Relaxed crystal structures

ZrH (P42/mmc), relaxed in PBE:
{"group": "P4_2/mmc", "cell": {"a": 3.235, "c": 5.012}, "sites": [["Zr", "2c", 0, 0.5, 0], ["H", "2e", 0, 0, 0.25]]}

ZrBe2H (P-6m2), relaxed in PBE:
{"group": "P-6m2", "cell": {"a": 3.733, "c": 3.395}, "sites": [["Zr", "1a", 0, 0, 0], ["Be", "1d", "1/3", "2/3", 0.5], ["Be", "1f", "2/3", "1/3", 0.5], ["H", "1c", "1/3", "2/3", 0]]}

ZrNiH (Cmcm), relaxed in PBE:
{"group": "Cmcm", "cell": {"a": 3.37, "b": 10.431, "c": 3.959}, "sites": [["Zr", "4c", 0, 0.1421, 0.25], ["Ni", "4c", 0, 0.4297, 0.25], ["H", "4c", 0, 0.7712, 0.25]]}

ZrSiH (Cmcm), relaxed in PBE:
{"group": "Cmcm", "cell": {"a": 3.677, "b": 10.608, "c": 3.818}, "sites": [["Zr", "4c", 0, 0.145, 0.25], ["Si", "4c", 0, 0.4339, 0.25], ["H", "4c", 0, 0.7518, 0.25]]}

ZrCr2H (C2/m), relaxed in PBE:
{"group": "C2/m", "cell": {"a": 8.789, "b": 5.142, "c": 5.119, "beta": 124.03}, "sites": [["Zr", "4i", 0.1333, 0, 0.3959], ["Cr", "2b", 0, 0.5, 0], ["Cr", "2d", 0, 0.5, 0.5], ["Cr", "4e", 0.25, 0.25, 0], ["H", "4i", 0.1208, 0, -0.0085]]}

Zr3B4H3 (R-3m), relaxed in PBE:
{"group": "R-3m", "cell": {"a": 3.215, "c": 29.858}, "sites": [["Zr", "3a", 0, 0, 0], ["Zr", "6c", 0, 0, 0.1173], ["B", "6c", 0, 0, 0.3927], ["B", "6c", 0, 0, 0.2749], ["H", "6c", 0, 0, 0.1868], ["H", "3b", 0, 0, 0.5]]}

Zr5B6H4 (R-3m), relaxed in PBE:
{"group": "R-3m", "cell": {"a": 3.209, "c": 49.474}, "sites": [["Zr", "3a", 0, 0, 0], ["Zr", "6c", 0, 0, 0.0704], ["Zr", "6c", 0, 0, 0.4651], ["B", "6c", 0, 0, 0.3687], ["B", "6c", 0, 0, 0.2972], ["B", "6c", 0, 0, 0.1673], ["H", "6c", 0, 0, 0.1125], ["H", "6c", 0, 0, 0.4231]]}

ZrMnSiH (P4/nmm), relaxed in PBE:
{"group": "P4/nmm", "origin": 2, "cell": {"a": 3.725, "c": 7.029}, "sites": [["Zr", "2c", 0.25, 0.25, 0.152], ["Mn", "2b", 0.75, 0.25, 0.5], ["Si", "2c", 0.25, 0.25, 0.708], ["H", "2a", 0.75, 0.25, 0]]}

ZrMnSiH (P4/nmm), no spin, relaxed in PBE:
{"group": "P4/nmm", "origin": 2, "cell": {"a": 3.746, "c": 6.875}, "sites": [["Zr", "2c", 0.25, 0.25, 0.1621], ["Mn", "2b", 0.75, 0.25, 0.5], ["Si", "2c", 0.25, 0.25, 0.6972], ["H", "2a", 0.75, 0.25, 0]]}

Zr2CoH5 (I4cm), relaxed in PBE:
{"group": "I4cm", "cell": {"a": 6.913, "c": 5.657}, "sites": [["Zr", "8c", 0.1617, 0.6617, 0.25], ["Co", "4a", 0, 0, 0.0112], ["H", "4b", 0.5, 0, -0.0128], ["H", "16d", 0.0811, 0.2105, 0.0691]]}
